Relaxed structures: amorphous Co68P21B11

A learned potential made each cell by melting and quenching, and DFT then relaxed it at 0 K.

A cell of the glass, with its volume free (11 B, 68 Co and 21 P atoms), relaxed in r2SCAN:
100
Lattice="10.1055 0 0 0 10.1055 0 0 0 10.1055" pbc="T T T"
Co 6.972 8.404 0.015
B 5.956 1.596 0.052
Co 5.078 9.841 0.121
Co 2.127 3.811 0.26
P 9.093 7.246 0.257
Co 3.818 6.14 0.449
P 0.152 9.578 0.354
Co 2.196 0.207 0.468
Co 5.891 4.63 0.519
B 5.803 6.671 0.498
Co 7.532 0.518 0.726
Co 4.081 2.133 0.731
Co 8.449 4.513 0.861
Co 1.633 7.815 0.882
P 1.979 2.111 1.647
P 1.842 5.676 1.636
P 8.707 2.117 1.708
P 3.364 9.014 1.72
Co 6.58 2.607 1.781
Co 7.478 6.719 1.908
Co 5.281 8.075 1.861
Co 8.975 8.713 1.905
B 6.983 9.142 1.909
Co 0.299 3.382 1.958
Co 3.642 4.17 2.152
Co 5.518 0.481 2.405
Co 9.834 5.828 2.385
Co 0.276 0.735 2.475
Co 5.269 5.76 2.466
B 4.69 2.343 2.635
P 7.244 4.638 2.699
Co 3.158 7.082 2.786
Co 3.007 0.74 2.897
Co 7.821 0.621 3.19
Co 5.557 3.783 3.748
Co 1.802 5.088 3.699
P 8.887 7.348 3.707
Co 1.014 7.629 3.674
Co 6.892 8.552 3.84
P 9.9 4.106 3.936
P 5.03 7.326 3.946
Co 1.607 2.51 4.024
P 1.445 9.714 4.05
Co 4.405 9.347 4.19
Co 9.31 2.023 4.32
P 3.48 3.585 4.402
Co 6.695 6.008 4.487
Co 9.418 9.437 4.527
B 6.121 0.175 4.554
Co 4.621 1.701 4.559
Co 7.862 4.049 4.905
Co 4 5.671 4.911
Co 9.935 5.916 5.09
Co 6.931 1.903 5.208
P 1.946 6.514 5.376
Co 2.699 0.645 5.49
Co 8.088 7.513 5.692
Co 2.11 4.16 6.012
Co 1.372 8.589 6.008
Co 5.511 3.845 6.084
Co 5.585 7.775 6.058
Co 7.393 9.699 6.101
P 1.178 2.018 6.19
Co 9.811 3.68 6.3
Co 5.042 0.203 6.405
Co 9.156 1.277 6.488
B 5.644 2.004 6.947
Co 3.619 2.53 6.853
P 4.929 5.796 6.929
P 9.58 9.267 6.858
Co 7.117 5.519 6.977
Co 3.187 7.129 7.047
P 3.188 9.316 7.055
Co 7.541 2.912 7.212
P 9.149 6.266 7.167
Co 1.041 5.743 7.425
Co 1.312 0.472 7.86
P 6.148 8.921 7.922
Co 8.18 8.045 7.997
B 9.407 2.312 8.244
Co 1.246 3.137 8.161
Co 3.45 4.904 8.28
Co 6.559 0.83 8.376
Co 9.132 4.436 8.442
Co 3.813 0.844 8.577
Co 5.194 7.164 8.685
Co 0.456 8.097 8.745
Co 8.93 0.224 8.774
Co 5.325 2.935 8.758
P 6.969 4.301 8.796
B 3.312 2.99 8.876
P 2.256 6.662 8.979
Co 3.169 8.626 9.171
B 2.187 1.777 9.344
Co 7.433 6.223 9.455
Co 7.935 2.495 9.621
B 0.08 3.796 9.969
Co 0.496 5.764 10.001
Co 0.269 1.738 10.09
B 4.102 4.108 10.052

A cell of the glass, with its volume free (11 B, 68 Co and 21 P atoms), relaxed in r2SCAN:
100
Lattice="10.0974 0 0 0 10.0974 0 0 0 10.0974" pbc="T T T"
Co 0.45 9.861 0.185
P 3.548 1.963 0.376
P 4.737 9.666 0.459
Co 6.524 1.03 0.675
Co 5.317 3.271 0.73
Co 0.447 7.435 0.703
Co 4.536 7.155 0.932
Co 8.317 9.146 0.896
P 8.698 1.279 1.017
P 1.056 3.978 0.956
Co 6.617 5.473 1.166
Co 2.638 8.674 1.29
Co 2.212 5.959 1.546
Co 1.815 1.08 1.622
Co 7.756 3.316 1.613
Co 9.418 5.194 1.628
Co 2.968 3.534 1.664
P 4.463 5.114 1.79
Co 6.828 7.739 1.916
B 8.76 7.128 1.975
Co 4.429 1.154 2.175
Co 0.035 2.616 2.292
P 0.844 8.716 2.42
Co 4.705 8.911 2.511
Co 9.578 0.263 2.659
P 6.264 2.17 2.677
Co 7.012 0.09 2.957
Co 5.898 4.204 3.201
Co 1.152 4.478 3.321
Co 5.181 6.664 3.317
Co 0.214 6.788 3.33
B 9.112 4.098 3.383
Co 7.878 5.873 3.5
Co 2.727 7.529 3.546
Co 2.699 9.94 3.473
Co 2.578 2.344 3.634
B 0.993 1.112 3.661
B 6.274 8.496 3.743
Co 8.277 2.223 3.833
Co 3.439 4.967 3.769
Co 8.356 8.355 3.818
B 1.808 6.001 4.43
P 4.24 1.079 4.462
Co 0.587 9.265 4.514
P 8.811 0.273 4.721
Co 0.402 2.758 4.774
Co 6.267 1.855 4.907
Co 4.528 8.914 4.856
P 5.511 5.263 5.098
Co 4.411 3.337 5.19
Co 9.775 5.146 5.18
B 2.457 8.717 5.203
Co 6.459 7.335 5.299
B 2.331 2.904 5.468
P 8.266 3.528 5.531
P 8.722 7.068 5.57
Co 6.927 9.694 5.632
Co 2.159 0.837 5.675
Co 3.763 6.715 5.675
Co 1.039 7.171 5.899
Co 2.153 4.772 5.952
Co 7.44 5.364 6.178
B 1.186 9.148 6.447
Co 4.821 0.658 6.542
Co 8.548 1.598 6.469
Co 9.28 8.965 6.594
B 5.819 6.303 6.945
P 5.347 8.55 6.856
Co 0.921 2.814 7.027
Co 6.25 3.217 6.952
Co 3.363 2.764 7.148
Co 3.113 8.833 7.062
Co 4.445 4.907 7.231
P 0.473 5.42 7.212
P 6.722 1.091 7.578
Co 7.359 7.589 7.613
P 2.969 0.812 7.722
Co 8.941 3.99 7.695
Co 0.701 0.509 7.886
Co 2.43 6.325 7.883
B 9.603 2.104 8.184
P 2.519 4.247 8.376
Co 4.705 7.192 8.392
Co 1.035 8.197 8.366
Co 6.496 5.337 8.641
B 5.204 3.686 8.746
Co 4.908 1.667 8.831
P 9.009 8.617 8.832
Co 6.05 9.395 8.822
Co 8.423 0.679 8.971
Co 7.094 2.833 9.173
Co 1.73 2.499 9.377
Co 0.467 5.27 9.387
Co 2.784 0.114 9.639
Co 4.045 5.181 9.654
P 8.277 4.685 9.751
P 2.608 7.218 9.804
P 6.335 7.44 9.814
Co 9.487 2.911 9.945
Co 8.356 6.827 10.036

A cell of the glass, with its volume free (11 B, 68 Co and 21 P atoms), relaxed in r2SCAN:
100
Lattice="10.1166 0 0 0 10.1166 0 0 0 10.1166" pbc="T T T"
P 9.376 3.52 0.115
P 2.507 9.13 0.147
Co 0.762 0.394 0.205
Co 8.438 1.263 0.206
Co 7.475 5.579 0.243
Co 5.192 6.492 0.627
Co 8.404 8.716 0.564
Co 5.115 0.406 0.742
P 6.189 8.561 0.737
Co 5.578 4.017 0.859
P 6.463 2.042 1.193
P 1.521 6.181 1.195
Co 9.449 6.776 1.35
B 1.9 1.65 1.381
Co 3.65 2.591 1.634
Co 3.128 7.631 1.616
Co 0.044 2.177 1.721
P 9.325 0.131 1.815
Co 2.869 0.065 1.936
B 1.757 3.304 2.016
Co 0.209 4.583 2.004
Co 3.578 5.167 2.021
Co 0.796 8.693 1.972
Co 7.814 4.33 2.221
Co 7.083 7.077 2.163
B 5.807 5.23 2.375
Co 7.905 1.522 2.757
Co 6.39 9.444 2.902
Co 4.99 6.912 3.149
Co 4.593 1.095 3.23
Co 5.884 3.179 3.15
Co 8.738 8.667 3.22
P 4.211 8.945 3.188
P 8.752 6.442 3.34
Co 1.045 6.551 3.413
Co 2.118 1.91 3.481
P 9.411 2.939 3.5
Co 2.039 4.312 3.699
B 3.848 2.987 3.766
Co 0.09 0.595 3.854
B 6.413 1.245 4.083
Co 6.842 5.41 4.115
P 0.95 8.691 4.172
Co 4.516 4.777 4.527
Co 9.293 4.818 4.537
Co 2.771 9.908 4.565
Co 6.921 7.787 4.748
P 2.815 6.055 4.777
Co 7.893 0.147 4.905
Co 7.737 2.774 4.932
Co 5.234 9.787 5.078
Co 9.632 7.258 5.217
Co 5.208 2.336 5.303
Co 0.382 2.936 5.342
B 6.227 4.05 5.368
Co 4.442 7.353 5.367
Co 2.853 3.159 5.594
P 1.575 1.245 5.736
Co 1.108 5.221 5.874
Co 1.966 7.777 5.885
P 8.15 5.903 6.038
Co 10.03 9.56 6.029
B 3.604 9.011 6.189
B 6.801 9.191 6.189
B 8.914 3.766 6.433
Co 6.017 5.89 6.483
Co 3.637 0.915 6.783
Co 9.123 1.611 6.846
Co 3.493 5.439 6.924
B 8.146 9.97 6.943
Co 6.194 0.85 6.98
P 4.636 3.553 6.988
Co 6.906 3.272 7.142
Co 8.003 7.934 7.179
Co 5.324 8.617 7.283
Co 0.085 6.697 7.5
P 1.022 8.687 7.674
Co 1.32 0.895 7.868
Co 2.736 3.043 8.034
Co 0.088 3.443 7.999
P 1.6 5.048 7.976
Co 8.17 5.144 8.052
Co 3.07 8.858 8.194
P 4.435 6.926 8.308
P 7.638 1.533 8.391
Co 9.369 9.691 8.521
P 4.801 0.163 8.635
Co 5.441 4.895 8.684
B 9.879 1.607 8.873
Co 5.099 2.393 8.901
Co 6.588 7.167 8.915
Co 6.89 9.626 9.001
P 8.893 7.107 9.22
Co 3.04 1.088 9.65
Co 7.319 3.376 9.578
Co 0.281 5.358 9.623
Co 2.95 5.858 9.568
Co 0.938 7.783 9.7
P 3.672 3.849 9.939
Co 1.524 3.03 10.101

A cell of the glass, with its volume free (11 B, 68 Co and 21 P atoms), relaxed in r2SCAN:
100
Lattice="10.106 0 0 0 10.106 0 0 0 10.106" pbc="T T T"
Co 0.105 8.583 0.026
P 3.187 8.91 0.045
Co 7.573 8.739 0.062
Co 4.913 1.9 0.416
P 2.85 2.666 0.505
Co 5.271 9.418 0.603
Co 1.786 0.367 0.744
P 6.991 0.853 0.842
Co 7.168 3.006 0.92
Co 4.199 6.936 0.888
Co 9.189 0.376 1.201
P 9.535 2.652 1.18
Co 8.902 4.759 1.3
Co 0.646 6.442 1.328
Co 1.324 3.923 1.615
P 6.247 7.572 1.583
Co 6.233 5.287 1.737
B 2.671 5.835 1.766
Co 8.714 7.738 1.913
Co 4.118 4.277 2.026
Co 2.378 7.95 2.039
P 0.597 9.237 2.162
P 4.466 0.45 2.317
Co 3.116 2.123 2.548
Co 7.002 9.558 2.546
Co 0.645 1.542 2.842
Co 8.221 1.858 2.926
P 7.241 3.827 2.952
Co 4.687 8.543 3.003
Co 5.784 2.037 3.082
P 9.545 6.059 3.115
Co 2.532 9.975 3.393
Co 9.545 3.796 3.517
Co 1.553 5.569 3.493
Co 3.857 6.288 3.489
P 1.633 3.303 3.687
Co 6.284 6.866 3.697
Co 9.223 9.941 3.655
Co 5.52 4.513 4.127
Co 0.928 8.147 4.075
B 3.036 8.113 4.172
Co 7.861 5.334 4.401
Co 8.499 7.868 4.35
P 6.466 8.815 4.635
Co 4.611 0.326 4.691
Co 7.192 0.723 4.709
Co 3.271 3.974 4.875
P 4.771 2.467 4.988
Co 2.055 1.585 5.163
Co 7.187 3.004 5.229
Co 9.436 1.89 5.296
Co 9.992 6.21 5.296
P 0.515 10.083 5.349
Co 0.895 4.091 5.536
Co 2.346 6.679 5.523
Co 4.691 7.923 5.513
P 4.365 5.776 5.668
Co 2.565 9.235 5.923
P 6.857 4.911 6.377
Co 7.756 6.932 6.352
Co 0.37 8.2 6.464
Co 8.993 4.482 6.572
B 7.724 1.363 6.671
Co 5.693 1.452 6.694
Co 7.06 9.46 6.712
Co 4.933 3.857 6.799
P 4.773 9.63 6.865
P 2.503 3.957 6.962
Co 0.851 2.502 7.325
B 9.368 6.599 7.341
Co 9.53 0.424 7.402
P 2.363 0.987 7.381
B 8.969 2.453 7.385
B 2.11 7.46 7.424
Co 5.562 6.262 7.451
Co 0.893 5.657 7.637
Co 3.278 5.758 7.708
Co 7.146 3.141 7.853
Co 8.772 8.381 8.111
P 6.724 7.911 8.184
Co 4.022 8.03 8.243
B 0.485 7.553 8.384
Co 1.703 9.32 8.437
B 5.298 2.372 8.463
Co 3.337 2.734 8.512
Co 4.062 0.413 8.699
Co 6.581 0.666 8.814
Co 9.309 4.058 8.768
B 4.457 6.083 9.216
B 8.893 9.951 9.301
B 0.389 0.623 9.371
Co 8.703 1.8 9.373
Co 5.325 4.208 9.434
Co 9.128 6.443 9.532
Co 2.09 7.034 9.518
Co 0.939 2.532 9.69
P 7.429 4.746 9.678
P 0.851 5.019 9.772
Co 6.324 6.568 9.775
Co 3.035 4.857 10.076
